Relaxed surfaces of Ni3Zn2Ge4 (P-3m1)

Miller indices refer to the conventional cell with roughly a = 4.0 Å, c = 9.9 Å. A slab's termination, or an adsorbate's site, needn't be the most stable one. Unless it was free, the lattice is the bulk crystal's, which may come from another functional.

A (0001) slab (8 Ge, 6 Ni and 4 Zn atoms), relaxed in r2SCAN:
18
Lattice="3.9779 0 0 -1.989 3.445 0 0 0 31.7133" pbc="T T F"
Ge 0 2.297 6.953
Ni 1.989 1.148 7.695
Ge 0 0 8.594
Zn 1.989 1.148 10.178
Ni 0 0 10.976
Zn 0 2.297 11.748
Ge 0 0 13.331
Ni 0 2.297 14.296
Ge 1.989 1.148 14.976
Ge 0 2.297 16.737
Ni 1.989 1.148 17.417
Ge 0 0 18.383
Zn 1.989 1.148 19.965
Ni 0 0 20.737
Zn 0 2.297 21.536
Ge 0 0 23.12
Ni 0 2.297 24.018
Ge 1.989 1.148 24.761

A (01-11) slab (16 Ge, 12 Ni and 8 Zn atoms), relaxed in r2SCAN:
36
Lattice="3.9779 0 0 -1.989 10.332 0 0 0 25.389" pbc="T T F"
Ge 1.989 5.76 7.004
Ge -0.004 2.222 7.124
Zn -0.001 9.158 7.224
Ni 1.984 3.457 7.816
Ni 1.988 10.308 7.824
Ni 0 6.769 7.911
Ge 1.988 8.023 8.543
Zn 1.988 1.116 8.608
Ge -0.004 4.505 8.613
Zn 0 0.023 10.214
Ge 1.987 3.354 10.254
Ge 0 6.946 10.269
Ni -0.001 4.627 11.026
Ni 1.989 1.14 11.07
Ni 1.988 7.981 11.098
Zn -0.001 2.258 11.894
Ge 1.988 5.672 11.894
Ge -0.002 9.264 11.864
Zn 1.99 1.188 13.495
Ge 0.002 4.514 13.525
Ge 1.99 8.106 13.495
Ni 0 2.306 14.319
Ni 1.99 5.797 14.291
Ni 0.001 9.151 14.363
Ge 0.002 0.092 15.135
Ge 0 6.832 15.12
Zn 1.989 3.423 15.175
Zn 0.001 2.33 16.781
Ge 1.99 5.755 16.846
Ge 0.004 9.273 16.777
Ni 0 7.009 17.478
Ni 1.99 3.47 17.565
Ni -1.984 10.321 17.573
Zn 0.001 4.62 18.165
Ge 1.993 1.224 18.266
Ge 1.989 8.018 18.385
